Relaxed structures from a DFT study of these cases:
- a 2-atom Ir cluster on bare GaN(10-10)
- a single Ir adatom on bare GaN(10-10)
- a 3-atom Ir cluster on bare GaN(10-10)
- a 4-atom Ir cluster on bare GaN(10-10)
- a 5-atom Ir cluster on bare GaN(10-10)
- a 6-atom Ir cluster on bare GaN(10-10)

They can include metastable forms and reference structures, such as a clean host or a free molecule. Learned potentials proposed many of the starting structures, and made any amorphous part.

A slab (Ga48IrN48, net moment 1 μB), relaxed in r2SCAN+rVV10 with the first 48 atoms held:
97
Lattice="10.8451 0 0 -4.9375 9.0948 0 0 0 27.6" pbc="T T F"
N 8.517 0.959 2
N 0.464 2.475 2
N 3.256 3.991 2
N 6.048 5.507 2
N -2.005 7.022 2
N 0.787 8.538 2
Ga 1.319 0.9 2.248
Ga 4.111 2.416 2.248
Ga 6.903 3.932 2.248
Ga -1.15 5.448 2.248
Ga 1.642 6.964 2.248
Ga 4.434 8.479 2.248
Ga 6.825 0.746 2.797
Ga -1.228 2.262 2.797
Ga 1.564 3.778 2.797
Ga 4.356 5.293 2.797
Ga -3.697 6.809 2.797
Ga -0.904 8.325 2.797
N 3.105 0.939 2.882
N 5.898 2.455 2.882
N -2.156 3.97 2.882
N 0.637 5.486 2.882
N 3.429 7.002 2.882
N -4.624 8.518 2.882
N 7.118 0.207 4.729
N -0.935 1.723 4.729
N 1.857 3.238 4.729
N 4.649 4.754 4.729
N -3.404 6.27 4.729
N -0.612 7.786 4.729
Ga -0.011 0.02 4.779
Ga 2.781 1.536 4.779
Ga 5.573 3.052 4.779
Ga -2.48 4.567 4.779
Ga 0.312 6.083 4.779
Ga 3.105 7.599 4.779
N 1.699 0.199 5.649
Ga 8.215 1.514 5.622
N 4.491 1.715 5.649
Ga 0.162 3.03 5.622
N 7.284 3.231 5.649
Ga 2.955 4.546 5.622
N -0.77 4.747 5.649
Ga 5.747 6.062 5.622
N 2.023 6.263 5.649
Ga -2.306 7.578 5.622
N 4.815 7.778 5.649
Ga 0.486 9.093 5.622
Ga 1.399 0.756 7.511
N 8.512 0.954 7.475
Ga 4.189 2.272 7.507
N 0.467 2.475 7.488
Ga 6.98 3.786 7.511
N 3.257 3.989 7.481
Ga -1.073 5.306 7.506
N 6.047 5.504 7.488
Ga 1.715 6.83 7.501
N -1.998 7.024 7.475
Ga 4.511 8.338 7.506
N 0.788 8.537 7.467
Ga 9.596 2.284 8.348
Ga -3.704 6.839 8.348
Ga 6.785 0.782 8.363
N 3.087 0.979 8.402
N 5.875 2.492 8.402
Ga 1.562 3.795 8.36
N -2.165 3.994 8.402
Ga 4.343 5.305 8.36
N 0.643 5.506 8.414
N 3.409 7.008 8.415
Ga -0.913 8.379 8.363
N 6.206 8.539 8.401
N 7.134 0.204 10.189
N -0.913 1.687 10.248
N 7.459 6.232 10.248
N -0.618 7.77 10.189
N 1.895 3.212 10.276
Ga 8.376 4.519 10.334
N 4.651 4.708 10.275
Ga 0.225 6.062 10.274
Ga 3.17 7.66 10.274
Ga -4.913 9.079 10.334
Ga 2.864 1.465 10.358
Ga 5.588 2.944 10.358
Ga 8.135 1.644 10.872
Ga 0.095 3.151 10.879
Ga 5.682 6.184 10.879
Ga -2.37 7.716 10.872
Ga 2.914 4.622 10.98
N 1.706 0.195 11.136
N 7.284 3.223 11.137
N -0.763 4.724 11.127
N 4.83 7.761 11.127
N 4.541 1.625 11.16
N 2.007 6.29 11.184
Ga 0.501 9.067 11.235
Ir 1.458 7.304 12.68

A slab (Ga48IrN48, net moment 1 μB), relaxed in PBEsol with the first 48 atoms held:
97
Lattice="10.8451 0 0 -4.9375 9.0948 0 0 0 27.6" pbc="T T F"
N 8.517 0.959 2
N 0.464 2.475 2
N 3.256 3.991 2
N 6.048 5.507 2
N -2.005 7.022 2
N 0.787 8.538 2
Ga 1.319 0.9 2.248
Ga 4.111 2.416 2.248
Ga 6.903 3.932 2.248
Ga -1.15 5.448 2.248
Ga 1.642 6.964 2.248
Ga 4.434 8.479 2.248
Ga 6.825 0.746 2.797
Ga -1.228 2.262 2.797
Ga 1.564 3.778 2.797
Ga 4.356 5.293 2.797
Ga -3.697 6.809 2.797
Ga -0.904 8.325 2.797
N 3.105 0.939 2.882
N 5.898 2.455 2.882
N -2.156 3.97 2.882
N 0.637 5.486 2.882
N 3.429 7.002 2.882
N -4.624 8.518 2.882
N 7.118 0.207 4.729
N -0.935 1.723 4.729
N 1.857 3.238 4.729
N 4.649 4.754 4.729
N -3.404 6.27 4.729
N -0.612 7.786 4.729
Ga -0.011 0.02 4.779
Ga 2.781 1.536 4.779
Ga 5.573 3.052 4.779
Ga -2.48 4.567 4.779
Ga 0.312 6.083 4.779
Ga 3.105 7.599 4.779
N 1.699 0.199 5.649
Ga 8.215 1.514 5.622
N 4.491 1.715 5.649
Ga 0.162 3.03 5.622
N 7.284 3.231 5.649
Ga 2.955 4.546 5.622
N -0.77 4.747 5.649
Ga 5.747 6.062 5.622
N 2.023 6.263 5.649
Ga -2.306 7.578 5.622
N 4.815 7.778 5.649
Ga 0.486 9.093 5.622
Ga 1.398 0.757 7.514
N 8.512 0.954 7.477
Ga 4.189 2.272 7.51
N 0.467 2.477 7.491
Ga 6.98 3.787 7.514
N 3.256 3.99 7.484
Ga -1.073 5.306 7.511
N 6.045 5.505 7.491
Ga 1.715 6.829 7.506
N -1.998 7.023 7.477
Ga 4.511 8.337 7.511
N 0.788 8.537 7.469
Ga 6.785 0.783 8.367
N 3.086 0.979 8.409
Ga 9.597 2.284 8.356
N 5.874 2.493 8.409
Ga 1.563 3.796 8.371
N -2.166 3.995 8.41
Ga 4.342 5.304 8.371
N 0.642 5.507 8.427
Ga -3.704 6.839 8.356
N 3.408 7.009 8.427
Ga -0.914 8.379 8.367
N 6.206 8.54 8.41
N 7.136 0.205 10.195
N -0.62 7.77 10.195
N -0.912 1.683 10.258
N 1.899 3.206 10.285
Ga 8.377 4.515 10.344
N 4.654 4.701 10.285
Ga 0.218 6.06 10.291
N 7.461 6.229 10.258
Ga 3.175 7.665 10.291
Ga -4.911 9.077 10.344
Ga 2.867 1.461 10.367
Ga 5.589 2.939 10.367
Ga 8.133 1.649 10.878
Ga 0.096 3.151 10.883
Ga 5.681 6.184 10.883
Ga -2.374 7.72 10.878
Ga 2.921 4.607 11.017
N 1.704 0.199 11.16
N 4.542 1.623 11.182
N 7.281 3.227 11.16
N -0.766 4.722 11.152
N 2.011 6.285 11.208
N 4.834 7.763 11.152
Ga 0.503 9.062 11.239
Ir 1.462 7.295 12.665

A slab (Ga48IrN48, net moment 1 μB), relaxed in rev-vdW-DF2 with the first 48 atoms held:
97
Lattice="10.8451 0 0 -4.9375 9.0948 0 0 0 27.6" pbc="T T F"
N 8.517 0.959 2
N 0.464 2.475 2
N 3.256 3.991 2
N 6.048 5.507 2
N -2.005 7.022 2
N 0.787 8.538 2
Ga 1.319 0.9 2.248
Ga 4.111 2.416 2.248
Ga 6.903 3.932 2.248
Ga -1.15 5.448 2.248
Ga 1.642 6.964 2.248
Ga 4.434 8.479 2.248
Ga 6.825 0.746 2.797
Ga -1.228 2.262 2.797
Ga 1.564 3.778 2.797
Ga 4.356 5.293 2.797
Ga -3.697 6.809 2.797
Ga -0.904 8.325 2.797
N 3.105 0.939 2.882
N 5.898 2.455 2.882
N -2.156 3.97 2.882
N 0.637 5.486 2.882
N 3.429 7.002 2.882
N -4.624 8.518 2.882
N 7.118 0.207 4.729
N -0.935 1.723 4.729
N 1.857 3.238 4.729
N 4.649 4.754 4.729
N -3.404 6.27 4.729
N -0.612 7.786 4.729
Ga -0.011 0.02 4.779
Ga 2.781 1.536 4.779
Ga 5.573 3.052 4.779
Ga -2.48 4.567 4.779
Ga 0.312 6.083 4.779
Ga 3.105 7.599 4.779
N 1.699 0.199 5.649
Ga 8.215 1.514 5.622
N 4.491 1.715 5.649
Ga 0.162 3.03 5.622
N 7.284 3.231 5.649
Ga 2.955 4.546 5.622
N -0.77 4.747 5.649
Ga 5.747 6.062 5.622
N 2.023 6.263 5.649
Ga -2.306 7.578 5.622
N 4.815 7.778 5.649
Ga 0.486 9.093 5.622
Ga 1.4 0.754 7.533
N 8.511 0.955 7.493
Ga 4.191 2.269 7.529
N 0.466 2.478 7.506
Ga 6.981 3.784 7.533
N 3.256 3.991 7.498
Ga -1.072 5.303 7.529
N 6.044 5.506 7.506
Ga 1.716 6.827 7.522
N -1.998 7.025 7.493
Ga 4.513 8.335 7.529
N 0.787 8.539 7.485
Ga 6.788 0.778 8.405
N 3.086 0.979 8.448
Ga 9.599 2.28 8.39
N 5.874 2.493 8.448
Ga 1.566 3.792 8.406
N -2.166 3.995 8.448
Ga 4.343 5.299 8.406
Ga -3.702 6.835 8.39
Ga -0.912 8.373 8.405
N 6.205 8.54 8.448
N 0.643 5.507 8.46
N 3.408 7.008 8.46
N 7.127 0.2 10.247
N -0.611 7.774 10.247
N -0.913 1.684 10.304
N 1.898 3.212 10.331
N 4.649 4.705 10.331
Ga 0.227 6.056 10.335
N -3.384 6.231 10.304
Ga 3.174 7.656 10.336
Ga 2.865 1.463 10.42
Ga 5.589 2.941 10.42
Ga 8.378 4.513 10.397
Ga -4.909 9.074 10.397
Ga 8.135 1.635 10.966
Ga 0.1 3.144 10.971
Ga 5.686 6.176 10.971
Ga -2.364 7.711 10.966
Ga 2.929 4.593 11.121
N 1.704 0.199 11.234
N 7.281 3.226 11.234
N -0.765 4.729 11.223
N 4.827 7.764 11.223
N 4.534 1.636 11.26
N 2.008 6.29 11.301
Ga 0.501 9.065 11.327
Ir 1.462 7.296 12.78

A slab (Ga48Ir2N48, net moment 2 μB), relaxed in r2SCAN+rVV10 with the first 48 atoms held:
98
Lattice="10.8451 0 0 -4.9375 9.0948 0 0 0 27.6" pbc="T T F"
N 8.517 0.959 2
N 0.464 2.475 2
N 3.256 3.991 2
N 6.048 5.507 2
N -2.005 7.022 2
N 0.787 8.538 2
Ga 1.319 0.9 2.248
Ga 4.111 2.416 2.248
Ga 6.903 3.932 2.248
Ga -1.15 5.448 2.248
Ga 1.642 6.964 2.248
Ga 4.434 8.479 2.248
Ga 6.825 0.746 2.797
Ga -1.228 2.262 2.797
Ga 1.564 3.778 2.797
Ga 4.356 5.293 2.797
Ga -3.697 6.809 2.797
Ga -0.904 8.325 2.797
N 3.105 0.939 2.882
N 5.898 2.455 2.882
N -2.156 3.97 2.882
N 0.637 5.486 2.882
N 3.429 7.002 2.882
N -4.624 8.518 2.882
N 7.118 0.207 4.729
N -0.935 1.723 4.729
N 1.857 3.238 4.729
N 4.649 4.754 4.729
N -3.404 6.27 4.729
N -0.612 7.786 4.729
Ga -0.011 0.02 4.779
Ga 2.781 1.536 4.779
Ga 5.573 3.052 4.779
Ga -2.48 4.567 4.779
Ga 0.312 6.083 4.779
Ga 3.105 7.599 4.779
N 1.699 0.199 5.649
Ga 8.215 1.514 5.622
N 4.491 1.715 5.649
Ga 0.162 3.03 5.622
N 7.284 3.231 5.649
Ga 2.955 4.546 5.622
N -0.77 4.747 5.649
Ga 5.747 6.062 5.622
N 2.023 6.263 5.649
Ga -2.306 7.578 5.622
N 4.815 7.778 5.649
Ga 0.486 9.093 5.622
Ga 1.405 0.767 7.507
N 8.504 0.949 7.464
Ga 4.199 2.275 7.529
N 0.479 2.48 7.465
Ga 6.96 3.783 7.484
N 3.245 3.986 7.502
Ga -1.057 5.318 7.484
N 6.036 5.5 7.48
Ga 1.713 6.813 7.529
N -1.992 7.029 7.481
Ga 4.499 8.334 7.507
N 0.798 8.545 7.503
Ga -1.235 2.274 8.322
N -2.165 3.987 8.304
Ga -3.723 6.859 8.313
Ga 6.833 0.783 8.4
N 3.097 0.97 8.421
N 5.902 2.491 8.449
Ga 1.531 3.791 8.399
Ga 4.332 5.32 8.369
N 0.603 5.502 8.449
N 3.407 7.026 8.422
Ga -0.912 8.361 8.369
N -4.637 8.541 8.365
N -0.9 1.657 10.107
Ga 8.349 4.592 10.107
N -3.409 6.282 10.199
N 7.159 0.212 10.316
N 1.835 3.208 10.313
N 4.668 4.717 10.281
N -0.591 7.752 10.282
Ga 5.918 9.073 10.289
Ga 2.809 1.517 10.362
Ga 5.632 3.025 10.389
Ga 0.304 6.021 10.388
Ga 3.106 7.567 10.363
Ga 5.365 0.137 10.918
Ga 2.874 4.673 10.918
Ga 5.666 6.214 10.879
Ga -2.389 7.731 10.879
N 1.692 0.205 11.122
Ga 8.278 1.597 11.06
Ga 0.068 3.019 11.053
N 7.399 3.304 11.11
N -0.894 4.683 11.101
N 4.814 7.785 11.123
N 4.515 1.721 11.158
N 2.004 6.246 11.158
Ir -1.79 3.339 12.643
Ir -1.215 2.552 14.686

A slab (Ga48Ir2N48), relaxed in r2SCAN+rVV10 with the first 48 atoms held:
98
Lattice="10.8451 0 0 -4.9375 9.0948 0 0 0 27.6" pbc="T T F"
N 8.517 0.959 2
N 0.464 2.475 2
N 3.256 3.991 2
N 6.048 5.507 2
N -2.005 7.022 2
N 0.787 8.538 2
Ga 1.319 0.9 2.248
Ga 4.111 2.416 2.248
Ga 6.903 3.932 2.248
Ga -1.15 5.448 2.248
Ga 1.642 6.964 2.248
Ga 4.434 8.479 2.248
Ga 6.825 0.746 2.797
Ga -1.228 2.262 2.797
Ga 1.564 3.778 2.797
Ga 4.356 5.293 2.797
Ga -3.697 6.809 2.797
Ga -0.904 8.325 2.797
N 3.105 0.939 2.882
N 5.898 2.455 2.882
N -2.156 3.97 2.882
N 0.637 5.486 2.882
N 3.429 7.002 2.882
N -4.624 8.518 2.882
N 7.118 0.207 4.729
N -0.935 1.723 4.729
N 1.857 3.238 4.729
N 4.649 4.754 4.729
N -3.404 6.27 4.729
N -0.612 7.786 4.729
Ga -0.011 0.02 4.779
Ga 2.781 1.536 4.779
Ga 5.573 3.052 4.779
Ga -2.48 4.567 4.779
Ga 0.312 6.083 4.779
Ga 3.105 7.599 4.779
N 1.699 0.199 5.649
Ga 8.215 1.514 5.622
N 4.491 1.715 5.649
Ga 0.162 3.03 5.622
N 7.284 3.231 5.649
Ga 2.955 4.546 5.622
N -0.77 4.747 5.649
Ga 5.747 6.062 5.622
N 2.023 6.263 5.649
Ga -2.306 7.578 5.622
N 4.815 7.778 5.649
Ga 0.486 9.093 5.622
Ga 1.401 0.756 7.511
N 8.515 0.954 7.483
Ga 4.186 2.272 7.512
N 0.47 2.474 7.483
Ga 6.971 3.8 7.489
N 3.264 3.996 7.49
Ga -1.076 5.32 7.489
N 6.047 5.508 7.463
Ga 1.722 6.821 7.513
N -2.005 7.024 7.462
Ga 4.51 8.331 7.511
N 0.779 8.533 7.489
Ga 6.815 0.756 8.357
N 3.09 0.974 8.413
Ga -1.224 2.256 8.354
N 5.906 2.476 8.412
Ga 1.561 3.791 8.359
N -2.151 3.963 8.377
Ga 4.361 5.343 8.385
N 0.613 5.49 8.414
Ga -3.733 6.876 8.351
N 3.408 7.033 8.415
Ga -0.949 8.349 8.383
N -4.655 8.573 8.397
N -3.408 6.281 10.114
Ga -2.507 4.62 10.166
N 4.656 4.732 10.239
N -0.594 7.769 10.236
N 7.156 0.184 10.276
N -0.915 1.685 10.286
Ga 5.511 3.019 10.278
N 1.852 3.197 10.279
Ga 0.373 6.117 10.28
Ga 2.787 1.434 10.368
Ga 3.189 7.537 10.371
Ga -4.877 8.985 10.371
Ga 5.348 0.123 10.884
Ga 8.171 1.61 10.95
Ga 2.893 4.678 10.886
Ga 0.105 3.119 10.954
N 4.501 1.708 11.149
N 2.023 6.25 11.15
N 1.741 0.117 11.156
N 7.277 3.265 11.166
N -0.799 4.77 11.175
Ga 5.801 6.067 11.211
Ga -2.337 7.543 11.205
N 4.866 7.697 11.155
Ir 7.054 4.495 12.707
Ir -1.689 5.657 12.71

A slab (Ga48Ir2N48, net moment 2 μB), relaxed in r2SCAN+rVV10 with the first 48 atoms held:
98
Lattice="10.8451 0 0 -4.9375 9.0948 0 0 0 27.6" pbc="T T F"
N 8.517 0.959 2
N 0.464 2.475 2
N 3.256 3.991 2
N 6.048 5.507 2
N -2.005 7.022 2
N 0.787 8.538 2
Ga 1.319 0.9 2.248
Ga 4.111 2.416 2.248
Ga 6.903 3.932 2.248
Ga -1.15 5.448 2.248
Ga 1.642 6.964 2.248
Ga 4.434 8.479 2.248
Ga 6.825 0.746 2.797
Ga -1.228 2.262 2.797
Ga 1.564 3.778 2.797
Ga 4.356 5.293 2.797
Ga -3.697 6.809 2.797
Ga -0.904 8.325 2.797
N 3.105 0.939 2.882
N 5.898 2.455 2.882
N -2.156 3.97 2.882
N 0.637 5.486 2.882
N 3.429 7.002 2.882
N -4.624 8.518 2.882
N 7.118 0.207 4.729
N -0.935 1.723 4.729
N 1.857 3.238 4.729
N 4.649 4.754 4.729
N -3.404 6.27 4.729
N -0.612 7.786 4.729
Ga -0.011 0.02 4.779
Ga 2.781 1.536 4.779
Ga 5.573 3.052 4.779
Ga -2.48 4.567 4.779
Ga 0.312 6.083 4.779
Ga 3.105 7.599 4.779
N 1.699 0.199 5.649
Ga 8.215 1.514 5.622
N 4.491 1.715 5.649
Ga 0.162 3.03 5.622
N 7.284 3.231 5.649
Ga 2.955 4.546 5.622
N -0.77 4.747 5.649
Ga 5.747 6.062 5.622
N 2.023 6.263 5.649
Ga -2.306 7.578 5.622
N 4.815 7.778 5.649
Ga 0.486 9.093 5.622
Ga 1.389 0.75 7.528
N 8.529 0.965 7.48
Ga 4.175 2.272 7.506
N 0.474 2.482 7.503
Ga 6.989 3.799 7.506
N 3.244 3.982 7.465
Ga -1.063 5.307 7.529
N 6.062 5.512 7.465
Ga 1.699 6.814 7.482
N -2.016 7.018 7.503
Ga 4.528 8.35 7.482
N 0.775 8.531 7.48
Ga 6.797 0.797 8.311
Ga 4.349 5.307 8.326
N 3.419 7.019 8.301
N 3.083 0.963 8.422
Ga -1.237 2.298 8.367
N 5.885 2.478 8.364
Ga 1.572 3.815 8.399
N -2.164 4.002 8.422
N 0.641 5.523 8.448
Ga 7.113 6.823 8.399
Ga -0.93 8.352 8.367
N 6.187 8.534 8.448
N 4.685 4.689 10.112
Ga 3.089 7.628 10.099
N 7.111 0.22 10.196
N -0.914 1.688 10.279
Ga 5.596 3.01 10.287
N 1.895 3.242 10.314
N 7.419 6.24 10.313
N -0.594 7.75 10.279
Ga 2.782 1.504 10.361
Ga -2.453 4.55 10.361
Ga 0.37 6.056 10.384
Ga 5.888 9.052 10.384
Ga 5.341 0.152 10.877
Ga 8.133 1.668 10.877
Ga 0.101 3.168 10.916
Ga -2.388 7.705 10.916
N 4.49 1.724 11.122
N 7.277 3.237 11.122
Ga 3.017 4.621 11.062
Ga 5.651 6.05 11.06
N 2.141 6.335 11.101
N 4.69 7.718 11.101
N 1.68 0.183 11.157
N -0.745 4.754 11.157
Ir 3.763 6.391 12.633
Ir 4.189 5.643 14.722

A slab (Ga48Ir2N48), relaxed in PBEsol with the first 48 atoms held:
98
Lattice="10.8451 0 0 -4.9375 9.0948 0 0 0 27.6" pbc="T T F"
N 8.517 0.959 2
N 0.464 2.475 2
N 3.256 3.991 2
N 6.048 5.507 2
N -2.005 7.022 2
N 0.787 8.538 2
Ga 1.319 0.9 2.248
Ga 4.111 2.416 2.248
Ga 6.903 3.932 2.248
Ga -1.15 5.448 2.248
Ga 1.642 6.964 2.248
Ga 4.434 8.479 2.248
Ga 6.825 0.746 2.797
Ga -1.228 2.262 2.797
Ga 1.564 3.778 2.797
Ga 4.356 5.293 2.797
Ga -3.697 6.809 2.797
Ga -0.904 8.325 2.797
N 3.105 0.939 2.882
N 5.898 2.455 2.882
N -2.156 3.97 2.882
N 0.637 5.486 2.882
N 3.429 7.002 2.882
N -4.624 8.518 2.882
N 7.118 0.207 4.729
N -0.935 1.723 4.729
N 1.857 3.238 4.729
N 4.649 4.754 4.729
N -3.404 6.27 4.729
N -0.612 7.786 4.729
Ga -0.011 0.02 4.779
Ga 2.781 1.536 4.779
Ga 5.573 3.052 4.779
Ga -2.48 4.567 4.779
Ga 0.312 6.083 4.779
Ga 3.105 7.599 4.779
N 1.699 0.199 5.649
Ga 8.215 1.514 5.622
N 4.491 1.715 5.649
Ga 0.162 3.03 5.622
N 7.284 3.231 5.649
Ga 2.955 4.546 5.622
N -0.77 4.747 5.649
Ga 5.747 6.062 5.622
N 2.023 6.263 5.649
Ga -2.306 7.578 5.622
N 4.815 7.778 5.649
Ga 0.486 9.093 5.622
Ga 1.402 0.758 7.514
N 8.514 0.955 7.487
Ga 4.187 2.273 7.516
N 0.468 2.475 7.487
Ga 6.971 3.801 7.493
N 3.265 3.997 7.493
Ga -1.077 5.319 7.493
N 6.046 5.509 7.466
Ga 1.721 6.822 7.517
N -2.005 7.025 7.465
Ga 4.508 8.332 7.514
N 0.778 8.534 7.493
Ga 6.816 0.755 8.368
N 3.09 0.976 8.421
Ga -1.224 2.254 8.366
N 5.909 2.478 8.423
Ga 1.561 3.789 8.368
N -2.151 3.962 8.386
Ga 4.361 5.344 8.392
N 0.611 5.489 8.422
Ga -3.734 6.879 8.355
N 3.406 7.035 8.422
Ga -0.949 8.35 8.391
N -4.657 8.577 8.403
N -3.41 6.284 10.118
Ga 8.335 4.621 10.177
N 4.656 4.731 10.248
N -0.595 7.768 10.246
N 7.158 0.184 10.287
N -0.912 1.679 10.298
Ga 5.508 3.017 10.291
N 1.853 3.192 10.288
Ga 0.377 6.12 10.29
Ga 2.786 1.429 10.379
Ga 3.192 7.536 10.38
Ga -4.874 8.98 10.381
Ga 5.346 0.127 10.89
Ga 2.89 4.68 10.89
Ga 8.175 1.605 10.978
Ga 0.107 3.114 10.979
N 1.74 0.113 11.18
N 4.496 1.71 11.171
N 7.276 3.268 11.198
N -0.8 4.775 11.199
Ga 5.802 6.064 11.221
N 2.023 6.255 11.171
Ga -2.336 7.535 11.22
N 4.866 7.698 11.179
Ir 7.053 4.488 12.699
Ir -1.682 5.638 12.705

A slab (Ga48Ir2N48), relaxed in rev-vdW-DF2 with the first 48 atoms held:
98
Lattice="10.8451 0 0 -4.9375 9.0948 0 0 0 27.6" pbc="T T F"
N 8.517 0.959 2
N 0.464 2.475 2
N 3.256 3.991 2
N 6.048 5.507 2
N -2.005 7.022 2
N 0.787 8.538 2
Ga 1.319 0.9 2.248
Ga 4.111 2.416 2.248
Ga 6.903 3.932 2.248
Ga -1.15 5.448 2.248
Ga 1.642 6.964 2.248
Ga 4.434 8.479 2.248
Ga 6.825 0.746 2.797
Ga -1.228 2.262 2.797
Ga 1.564 3.778 2.797
Ga 4.356 5.293 2.797
Ga -3.697 6.809 2.797
Ga -0.904 8.325 2.797
N 3.105 0.939 2.882
N 5.898 2.455 2.882
N -2.156 3.97 2.882
N 0.637 5.486 2.882
N 3.429 7.002 2.882
N -4.624 8.518 2.882
N 7.118 0.207 4.729
N -0.935 1.723 4.729
N 1.857 3.238 4.729
N 4.649 4.754 4.729
N -3.404 6.27 4.729
N -0.612 7.786 4.729
Ga -0.011 0.02 4.779
Ga 2.781 1.536 4.779
Ga 5.573 3.052 4.779
Ga -2.48 4.567 4.779
Ga 0.312 6.083 4.779
Ga 3.105 7.599 4.779
N 1.699 0.199 5.649
Ga 8.215 1.514 5.622
N 4.491 1.715 5.649
Ga 0.162 3.03 5.622
N 7.284 3.231 5.649
Ga 2.955 4.546 5.622
N -0.77 4.747 5.649
Ga 5.747 6.062 5.622
N 2.023 6.263 5.649
Ga -2.306 7.578 5.622
N 4.815 7.778 5.649
Ga 0.486 9.093 5.622
Ga 1.403 0.753 7.533
N 8.515 0.955 7.501
Ga 4.188 2.27 7.535
N 0.468 2.475 7.501
Ga 6.971 3.797 7.51
N 3.263 3.998 7.508
Ga -1.075 5.317 7.51
N 6.046 5.511 7.482
Ga 1.723 6.82 7.535
N -2.007 7.026 7.481
Ga 4.511 8.328 7.533
N 0.778 8.536 7.507
Ga 6.819 0.753 8.402
Ga -1.222 2.251 8.4
Ga 1.561 3.786 8.402
N -2.152 3.963 8.418
Ga 4.361 5.339 8.425
Ga -3.729 6.87 8.398
Ga -0.945 8.346 8.424
N -4.655 8.574 8.443
N 3.089 0.976 8.46
N 5.907 2.478 8.459
N 0.612 5.491 8.458
N 3.406 7.035 8.461
Ga 8.34 4.611 10.223
N -3.408 6.279 10.179
N 7.157 0.185 10.332
N -0.913 1.68 10.343
Ga 5.511 3.014 10.341
N 1.853 3.195 10.333
N 4.658 4.733 10.292
Ga 0.377 6.114 10.34
N -0.597 7.768 10.291
Ga 2.788 1.429 10.433
Ga 3.191 7.535 10.434
Ga -4.875 8.98 10.434
Ga 5.349 0.117 10.977
Ga 2.896 4.673 10.977
Ga 8.184 1.589 11.073
Ga 0.115 3.097 11.073
N 4.497 1.714 11.248
N 2.019 6.257 11.247
N 1.736 0.12 11.257
N 7.28 3.272 11.27
N -0.805 4.773 11.27
Ga 5.8 6.06 11.302
Ga -2.331 7.533 11.3
N 4.862 7.705 11.256
Ir 7.038 4.47 12.801
Ir -1.661 5.637 12.805

A slab (Ga48Ir2N48, net moment 2 μB), relaxed in PBEsol with the first 48 atoms held:
98
Lattice="10.8451 0 0 -4.9375 9.0948 0 0 0 27.6" pbc="T T F"
N 8.517 0.959 2
N 0.464 2.475 2
N 3.256 3.991 2
N 6.048 5.507 2
N -2.005 7.022 2
N 0.787 8.538 2
Ga 1.319 0.9 2.248
Ga 4.111 2.416 2.248
Ga 6.903 3.932 2.248
Ga -1.15 5.448 2.248
Ga 1.642 6.964 2.248
Ga 4.434 8.479 2.248
Ga 6.825 0.746 2.797
Ga -1.228 2.262 2.797
Ga 1.564 3.778 2.797
Ga 4.356 5.293 2.797
Ga -3.697 6.809 2.797
Ga -0.904 8.325 2.797
N 3.105 0.939 2.882
N 5.898 2.455 2.882
N -2.156 3.97 2.882
N 0.637 5.486 2.882
N 3.429 7.002 2.882
N -4.624 8.518 2.882
N 7.118 0.207 4.729
N -0.935 1.723 4.729
N 1.857 3.238 4.729
N 4.649 4.754 4.729
N -3.404 6.27 4.729
N -0.612 7.786 4.729
Ga -0.011 0.02 4.779
Ga 2.781 1.536 4.779
Ga 5.573 3.052 4.779
Ga -2.48 4.567 4.779
Ga 0.312 6.083 4.779
Ga 3.105 7.599 4.779
N 1.699 0.199 5.649
Ga 8.215 1.514 5.622
N 4.491 1.715 5.649
Ga 0.162 3.03 5.622
N 7.284 3.231 5.649
Ga 2.955 4.546 5.622
N -0.77 4.747 5.649
Ga 5.747 6.062 5.622
N 2.023 6.263 5.649
Ga -2.306 7.578 5.622
N 4.815 7.778 5.649
Ga 0.486 9.093 5.622
Ga 1.389 0.75 7.532
N 8.529 0.966 7.483
Ga 4.175 2.271 7.509
N 0.474 2.483 7.506
Ga 6.989 3.799 7.509
N 3.243 3.982 7.468
Ga -1.063 5.307 7.532
N 6.063 5.513 7.468
Ga 1.699 6.814 7.486
N -2.017 7.018 7.506
Ga 4.529 8.351 7.486
N 0.775 8.531 7.483
Ga 6.798 0.796 8.318
Ga 4.35 5.304 8.331
N 3.42 7.018 8.311
N 3.082 0.965 8.431
Ga -1.237 2.299 8.376
N 5.884 2.479 8.372
Ga 1.572 3.814 8.409
N -2.165 4.004 8.431
Ga 7.114 6.823 8.409
Ga -0.931 8.353 8.376
N 0.641 5.525 8.458
N 6.186 8.535 8.459
N 4.686 4.686 10.119
Ga 3.088 7.629 10.109
N 7.11 0.22 10.208
N -0.914 1.688 10.29
Ga 5.597 3.007 10.295
N 1.896 3.243 10.326
N 7.416 6.24 10.325
N -0.595 7.75 10.29
Ga 2.782 1.504 10.371
Ga -2.453 4.55 10.371
Ga 0.366 6.056 10.394
Ga 5.89 9.056 10.394
Ga 5.336 0.157 10.885
Ga 8.13 1.674 10.885
Ga 0.098 3.175 10.923
Ga -2.392 7.71 10.923
N 4.487 1.731 11.146
N 7.273 3.243 11.145
Ga 3.02 4.622 11.073
Ga 5.648 6.048 11.073
N 2.136 6.337 11.126
N 4.69 7.724 11.126
N 1.678 0.189 11.179
N -0.749 4.759 11.179
Ir 3.737 6.436 12.628
Ir 4.07 5.832 14.751
